Relaxed structures from a DFT study of Sc(CH3C(O)CHC(CH2)O)(acac)2 adsorbed on Sc/Si-terminated ScSi(010) (axes c < a < b)

They can include metastable forms and reference structures, such as a clean host or a free molecule. Learned potentials proposed many of the starting structures, and made any amorphous part.

A slab (C15H20O6Sc45Si44), relaxed in rev-vdW-DF2 with the first 44 atoms held:
130
Lattice="13.552 0 0 -4.034 11.804 0 0 0 27.5" pbc="T T F"
Sc 0.741 0.536 6
Sc 8.998 1.61 6
Sc 3.703 2.683 6
Sc 11.96 3.756 6
Sc 6.666 4.829 6
Sc 1.371 5.902 6
Sc 9.628 6.975 6
Sc 4.334 8.048 6
Sc -0.961 9.121 6
Sc 7.296 10.194 6
Sc 2.001 11.267 6
Si 3.388 0 6.562
Si 11.645 1.073 6.562
Si 6.35 2.146 6.562
Si 1.056 3.219 6.562
Si 9.313 4.292 6.562
Si 4.018 5.365 6.562
Si -1.276 6.439 6.562
Si 6.981 7.512 6.562
Si 1.686 8.585 6.562
Si 9.943 9.658 6.562
Si 4.649 10.731 6.562
Si 10.164 0 8.182
Si 4.869 1.073 8.182
Si -0.425 2.146 8.182
Si 7.832 3.219 8.182
Si 2.537 4.292 8.182
Si 10.794 5.365 8.182
Si 5.5 6.439 8.182
Si 0.205 7.512 8.182
Si 8.462 8.585 8.182
Si 3.167 9.658 8.182
Si -2.127 10.731 8.182
Sc 7.517 0.536 8.744
Sc 2.222 1.61 8.744
Sc 10.479 2.683 8.744
Sc 5.184 3.756 8.744
Sc -0.11 4.829 8.744
Sc 8.147 5.902 8.744
Sc 2.852 6.975 8.744
Sc -2.442 8.048 8.744
Sc 5.815 9.121 8.744
Sc 0.52 10.194 8.744
Sc 8.777 11.267 8.744
Sc 4.878 1.083 10.935
Sc -0.427 2.139 10.928
Sc 2.536 4.297 10.935
Sc 5.487 6.436 10.946
Sc 8.454 8.586 10.926
Sc 3.184 9.658 10.926
Sc -2.122 10.734 10.937
Sc 6.141 11.8 10.946
Sc 7.827 3.219 10.965
Sc 10.79 5.363 10.954
Sc 0.198 7.496 10.95
Si 7.527 0.548 11.494
Si 2.218 1.609 11.489
Si 10.467 2.676 11.499
Si 5.193 3.756 11.516
Si -0.109 4.831 11.499
Si 8.125 5.893 11.484
Si 2.838 6.976 11.511
Si -2.443 8.052 11.479
Si 5.821 9.119 11.504
Si 0.53 10.193 11.472
Si 8.794 11.259 11.515
Si 9.593 7.021 13.017
Si 3.679 2.695 13.109
Si 11.988 3.723 13.077
Si -0.951 9.108 13.072
Si 2.03 11.249 13.052
Si 0.761 0.526 13.164
Si 8.989 1.633 13.199
Si 6.672 4.814 13.206
Si 1.33 5.904 13.172
Si 4.34 8.047 13.166
Si 7.309 10.199 13.16
Sc 11.654 1.075 13.569
Sc 1.054 3.212 13.574
Sc 3.999 5.365 13.568
Sc 6.987 7.512 13.594
Sc 4.65 10.742 13.578
Sc 3.435 0.003 13.68
Sc 6.291 2.082 13.721
Sc 9.395 4.377 13.695
Sc 1.699 8.588 13.683
Sc 9.99 9.633 13.737
Sc -1.438 6.391 13.89
O 10.549 5.205 15.315
O -0.108 11.355 15.717
H 8.544 7.345 15.772
O 1.321 8.942 15.757
O -3.029 9.257 15.801
Sc -0.814 9.273 15.817
O -0.958 7.085 15.874
H 7.866 9.014 15.903
H 4.443 2.136 15.964
C 5.293 1.464 16.1
C 5.081 0.092 16.152
H 3.821 8.277 16.313
C 8.438 8.233 16.445
H 9.833 2.892 16.451
C 10.819 4.796 16.526
C 2.197 9.673 16.473
H 6.175 1.862 16.611
C 2.087 11.022 16.656
C 9.811 8.72 16.795
C -0.704 6.225 16.861
H 1.422 6.34 16.885
C 9.872 3.789 17.102
H 8.848 4.205 17.125
C 3.32 8.885 17.085
C -1.581 5.199 17.215
H 2.886 11.512 17.215
H 7.873 7.929 17.335
C 0.58 6.428 17.594
H 4.059 9.539 17.567
H 2.921 8.19 17.841
O -1.027 9.293 17.819
H 0.624 7.449 18.01
H 10.149 3.479 18.118
H -1.344 4.658 18.132
C 10.284 8.56 18.097
H 0.707 5.694 18.4
C -1.986 8.864 18.583
H 9.574 8.149 18.815
C -1.65 8.708 20.038
H -0.772 8.051 20.152
H -1.37 9.685 20.465
H -2.485 8.295 20.616

A slab (C15H20O6Sc45Si44), relaxed in rev-vdW-DF2 with the first 44 atoms held:
130
Lattice="13.552 0 0 -4.034 11.804 0 0 0 27.5" pbc="T T F"
Sc 0.741 0.536 6
Sc 8.998 1.61 6
Sc 3.703 2.683 6
Sc 11.96 3.756 6
Sc 6.666 4.829 6
Sc 1.371 5.902 6
Sc 9.628 6.975 6
Sc 4.334 8.048 6
Sc -0.961 9.121 6
Sc 7.296 10.194 6
Sc 2.001 11.267 6
Si 3.388 0 6.562
Si 11.645 1.073 6.562
Si 6.35 2.146 6.562
Si 1.056 3.219 6.562
Si 9.313 4.292 6.562
Si 4.018 5.365 6.562
Si -1.276 6.439 6.562
Si 6.981 7.512 6.562
Si 1.686 8.585 6.562
Si 9.943 9.658 6.562
Si 4.649 10.731 6.562
Si 10.164 0 8.182
Si 4.869 1.073 8.182
Si -0.425 2.146 8.182
Si 7.832 3.219 8.182
Si 2.537 4.292 8.182
Si 10.794 5.365 8.182
Si 5.5 6.439 8.182
Si 0.205 7.512 8.182
Si 8.462 8.585 8.182
Si 3.167 9.658 8.182
Si -2.127 10.731 8.182
Sc 7.517 0.536 8.744
Sc 2.222 1.61 8.744
Sc 10.479 2.683 8.744
Sc 5.184 3.756 8.744
Sc -0.11 4.829 8.744
Sc 8.147 5.902 8.744
Sc 2.852 6.975 8.744
Sc -2.442 8.048 8.744
Sc 5.815 9.121 8.744
Sc 0.52 10.194 8.744
Sc 8.777 11.267 8.744
Sc 10.158 0.001 10.943
Sc 4.866 1.08 10.943
Sc -0.432 2.147 10.936
Sc 7.83 3.222 10.938
Sc 2.546 4.291 10.925
Sc 5.512 6.441 10.94
Sc 0.202 7.493 10.929
Sc 3.18 9.661 10.945
Sc -2.148 10.732 10.935
Sc 10.804 5.373 10.954
Sc 8.461 8.584 10.953
Si 0.51 10.183 11.441
Si 7.519 0.541 11.513
Si 2.216 1.617 11.491
Si 10.48 2.693 11.477
Si 5.191 3.75 11.519
Si -0.115 4.824 11.507
Si 8.16 5.902 11.508
Si 2.872 6.981 11.482
Si -2.445 8.039 11.508
Si 5.815 9.13 11.53
Si 8.761 11.264 11.511
Si -0.952 9.123 13.034
Si 1.958 11.237 13.046
Si 0.701 0.565 13.113
Si 9.01 1.629 13.073
Si 3.708 2.678 13.15
Si 1.407 5.881 13.078
Si 11.957 3.774 13.187
Si 6.669 4.817 13.166
Si 9.645 6.968 13.179
Si 4.332 8.056 13.157
Si 7.3 10.193 13.172
Sc 11.594 1.078 13.602
Sc 1.065 3.22 13.569
Sc 9.301 4.268 13.601
Sc 4.021 5.368 13.567
Sc 6.986 7.497 13.582
Sc 1.648 8.562 13.676
Sc 10.007 9.69 13.734
Sc -0.704 11.781 13.661
Sc 6.394 2.098 13.803
Sc -1.21 6.511 13.757
Sc 4.622 10.797 13.824
H 0.46 6.426 15.481
O -2.932 10.018 15.638
O 1.226 8.939 15.709
O -0.409 11.71 15.697
O 6.242 1.341 15.779
O 3.817 10.841 15.794
Sc 1.794 11.097 15.882
C -0.267 7.092 15.981
C 4.866 11.72 16.093
C 7.403 1.976 16.209
H 6.517 3.964 16.301
H 6.359 10.158 16.326
C 8.589 1.271 16.371
H 3.712 2.463 16.389
C 0.273 8.316 16.43
C 2.883 0.505 16.624
H -0.923 6.577 16.693
H 9.424 1.86 16.766
C -3.058 10.623 16.763
C 7.154 3.293 16.901
C 5.987 11.051 16.854
H 6.838 11.739 16.985
H 8.1 3.817 17.108
C -2.328 11.773 17.143
C 3.445 1.767 17.203
H 8.564 9.79 17.207
H 4.382 1.547 17.742
C -0.154 8.891 17.666
C 9.502 10.032 17.727
O 1.291 10.783 17.809
H 2.737 2.25 17.887
H 6.639 3.133 17.867
H 5.65 10.727 17.859
H 1.321 0.487 18.023
H 9.913 9.081 18.11
H -0.907 8.321 18.211
C 0.375 9.996 18.307
H 9.296 10.689 18.582
C -0.078 10.359 19.696
H -0.44 11.399 19.705
H -0.87 9.697 20.065
H 0.78 10.312 20.385

A slab (C15H20O6Sc45Si44), relaxed in rev-vdW-DF2 with the first 44 atoms held:
130
Lattice="13.552 0 0 -4.034 11.804 0 0 0 27.5" pbc="T T F"
Sc 0.741 0.536 6
Sc 8.998 1.61 6
Sc 3.703 2.683 6
Sc 11.96 3.756 6
Sc 6.666 4.829 6
Sc 1.371 5.902 6
Sc 9.628 6.975 6
Sc 4.334 8.048 6
Sc -0.961 9.121 6
Sc 7.296 10.194 6
Sc 2.001 11.267 6
Si 3.388 0 6.562
Si 11.645 1.073 6.562
Si 6.35 2.146 6.562
Si 1.056 3.219 6.562
Si 9.313 4.292 6.562
Si 4.018 5.365 6.562
Si -1.276 6.439 6.562
Si 6.981 7.512 6.562
Si 1.686 8.585 6.562
Si 9.943 9.658 6.562
Si 4.649 10.731 6.562
Si 10.164 0 8.182
Si 4.869 1.073 8.182
Si -0.425 2.146 8.182
Si 7.832 3.219 8.182
Si 2.537 4.292 8.182
Si 10.794 5.365 8.182
Si 5.5 6.439 8.182
Si 0.205 7.512 8.182
Si 8.462 8.585 8.182
Si 3.167 9.658 8.182
Si -2.127 10.731 8.182
Sc 7.517 0.536 8.744
Sc 2.222 1.61 8.744
Sc 10.479 2.683 8.744
Sc 5.184 3.756 8.744
Sc -0.11 4.829 8.744
Sc 8.147 5.902 8.744
Sc 2.852 6.975 8.744
Sc -2.442 8.048 8.744
Sc 5.815 9.121 8.744
Sc 0.52 10.194 8.744
Sc 8.777 11.267 8.744
Sc 10.155 0 10.946
Sc 4.867 1.065 10.932
Sc -0.442 2.146 10.927
Sc 7.839 3.221 10.93
Sc 2.534 4.303 10.937
Sc 10.8 5.368 10.945
Sc 5.504 6.443 10.944
Sc 0.205 7.508 10.934
Sc 3.174 9.661 10.935
Sc -2.133 10.722 10.938
Sc 8.468 8.585 10.966
Si 7.503 0.542 11.511
Si 2.213 1.606 11.469
Si 10.473 2.685 11.505
Si 5.186 3.755 11.468
Si -0.107 4.828 11.507
Si 8.162 5.909 11.497
Si 2.854 6.975 11.498
Si -2.45 8.049 11.514
Si 5.828 9.119 11.515
Si 0.527 10.195 11.492
Si 8.769 11.256 11.495
Si 6.674 4.805 13.039
Si 0.714 0.558 13.058
Si 3.702 2.683 13.055
Si 4.32 8.057 13.118
Si -0.935 9.11 13.114
Si 8.989 1.602 13.153
Si 11.95 3.758 13.171
Si 1.386 5.903 13.156
Si 9.631 6.992 13.195
Si 7.311 10.177 13.198
Si 1.984 11.276 13.166
Sc 11.645 1.066 13.577
Sc 9.293 4.292 13.604
Sc -1.264 6.441 13.569
Sc 1.691 8.587 13.573
Sc 4.642 10.728 13.572
Sc 3.342 0.003 13.699
Sc 6.319 2.174 13.718
Sc 1.053 3.216 13.675
Sc 4.072 5.363 13.747
Sc 6.926 7.437 13.748
Sc 10.01 9.728 13.721
O 6.316 6.896 15.608
O 2.937 0.54 15.737
O 1.52 2.955 15.749
H 7.798 4.565 15.74
Sc 3.643 2.627 15.801
O 5.849 2.584 15.781
H 8.488 2.883 15.794
O 3.968 4.856 15.801
H -1.631 9.765 15.977
C -2.476 10.442 16.114
C 1.779 0.008 16.179
H -0.965 3.646 16.354
C 7.932 3.651 16.373
C 0.652 2.24 16.497
H 1.509 5.598 16.541
H -3.366 10.045 16.612
C 0.753 0.892 16.691
C 6.571 3.151 16.75
C 3.634 5.788 16.698
C 5.716 7.295 16.688
H 6.567 9.26 16.812
C -0.443 3.052 17.124
C 4.464 6.833 17.127
H -0.041 0.415 17.266
H 8.523 3.931 17.256
C 2.287 5.615 17.326
C 6.424 8.376 17.46
H 12.381 2.418 17.647
H 7.432 8.028 17.742
O 3.849 2.681 17.802
H -0.011 3.763 17.848
H 2.239 4.637 17.836
H 2.062 6.413 18.044
H 4.053 7.395 17.968
C 6.114 3.339 18.055
H 5.884 8.675 18.367
C 4.829 3.079 18.556
H 6.838 3.75 18.759
C 4.508 3.267 20.009
H 3.664 3.968 20.118
H 4.183 2.31 20.449
H 5.365 3.647 20.579

A slab (C15H20O6Sc45Si44), relaxed in rev-vdW-DF2 with the first 44 atoms held:
130
Lattice="13.552 0 0 -4.034 11.804 0 0 0 27.5" pbc="T T F"
Sc 0.741 0.536 6
Sc 8.998 1.61 6
Sc 3.703 2.683 6
Sc 11.96 3.756 6
Sc 6.666 4.829 6
Sc 1.371 5.902 6
Sc 9.628 6.975 6
Sc 4.334 8.048 6
Sc -0.961 9.121 6
Sc 7.296 10.194 6
Sc 2.001 11.267 6
Si 3.388 0 6.562
Si 11.645 1.073 6.562
Si 6.35 2.146 6.562
Si 1.056 3.219 6.562
Si 9.313 4.292 6.562
Si 4.018 5.365 6.562
Si -1.276 6.439 6.562
Si 6.981 7.512 6.562
Si 1.686 8.585 6.562
Si 9.943 9.658 6.562
Si 4.649 10.731 6.562
Si 10.164 0 8.182
Si 4.869 1.073 8.182
Si -0.425 2.146 8.182
Si 7.832 3.219 8.182
Si 2.537 4.292 8.182
Si 10.794 5.365 8.182
Si 5.5 6.439 8.182
Si 0.205 7.512 8.182
Si 8.462 8.585 8.182
Si 3.167 9.658 8.182
Si -2.127 10.731 8.182
Sc 7.517 0.536 8.744
Sc 2.222 1.61 8.744
Sc 10.479 2.683 8.744
Sc 5.184 3.756 8.744
Sc -0.11 4.829 8.744
Sc 8.147 5.902 8.744
Sc 2.852 6.975 8.744
Sc -2.442 8.048 8.744
Sc 5.815 9.121 8.744
Sc 0.52 10.194 8.744
Sc 8.777 11.267 8.744
Sc -0.417 2.13 10.942
Sc 7.815 3.224 10.923
Sc 2.546 4.291 10.934
Sc 10.78 5.377 10.942
Sc 0.207 7.517 10.944
Sc 8.45 8.575 10.94
Sc -2.128 10.732 10.939
Sc 6.134 11.789 10.913
Sc 4.87 1.075 10.962
Sc 5.503 6.447 10.95
Sc 3.17 9.654 10.975
Si 10.496 2.699 11.412
Si 7.489 0.505 11.469
Si 2.224 1.61 11.522
Si 5.178 3.748 11.515
Si -0.114 4.829 11.48
Si 8.154 5.891 11.508
Si 2.857 6.992 11.507
Si -2.45 8.042 11.492
Si 5.796 9.133 11.539
Si 0.535 10.193 11.526
Si 8.777 11.263 11.508
Si 9.026 1.615 12.868
Si 11.917 3.766 13.044
Si 6.645 4.852 13.102
Si 1.385 5.881 13.062
Si 9.634 6.933 13.147
Si -0.985 9.119 13.13
Si 7.298 10.188 13.133
Si 0.719 0.527 13.165
Si 3.73 2.68 13.201
Si 4.319 8.112 13.233
Si 2.02 11.252 13.195
Sc 4.004 5.392 13.585
Sc 6.987 7.507 13.588
Sc 9.934 9.631 13.568
Sc -0.654 11.796 13.577
Sc 11.525 1.078 13.724
Sc 6.518 2.178 13.74
Sc 1.043 3.217 13.69
Sc -1.256 6.42 13.716
Sc 1.626 8.512 13.744
Sc 4.754 10.977 13.825
Sc 9.179 4.123 13.922
O 7.95 2.807 15.301
O 11.101 1.856 15.668
O -0.797 5.87 15.717
C 10.378 0.666 15.822
O 0.511 3.382 15.766
Sc 11.961 3.7 15.824
H 5.692 1.517 15.885
C 7.909 1.588 15.883
O 10.044 4.687 15.885
H 8.452 6.865 15.92
H -0.168 8.421 15.995
C 8.951 0.68 16.084
C 0.649 7.71 16.138
H 7.49 5.38 16.158
C 0.365 6.349 16.182
H 8.144 11.31 16.199
C 6.571 1.323 16.547
H 2.959 2.612 16.452
C 1.384 4.063 16.541
C 8.229 6.045 16.642
C 7.145 11.473 16.639
C 1.344 5.416 16.718
H 1.543 8.064 16.661
H 6.647 10.492 16.684
H 4.597 11.61 16.668
H 6.471 0.286 16.895
C 9.499 5.308 16.915
C 2.406 3.193 17.209
H 2.142 5.857 17.317
H 6.441 2.013 17.399
H 7.796 6.475 17.554
H 11.329 0.042 17.672
H 3.117 3.777 17.807
H 1.891 2.471 17.864
O 11.94 3.928 17.852
C 10.051 5.324 18.197
C 11.205 4.646 18.628
H 9.504 5.894 18.948
C 11.646 4.725 20.062
H -0.889 5.148 20.107
H 11.705 3.711 20.486
H 10.974 5.336 20.676
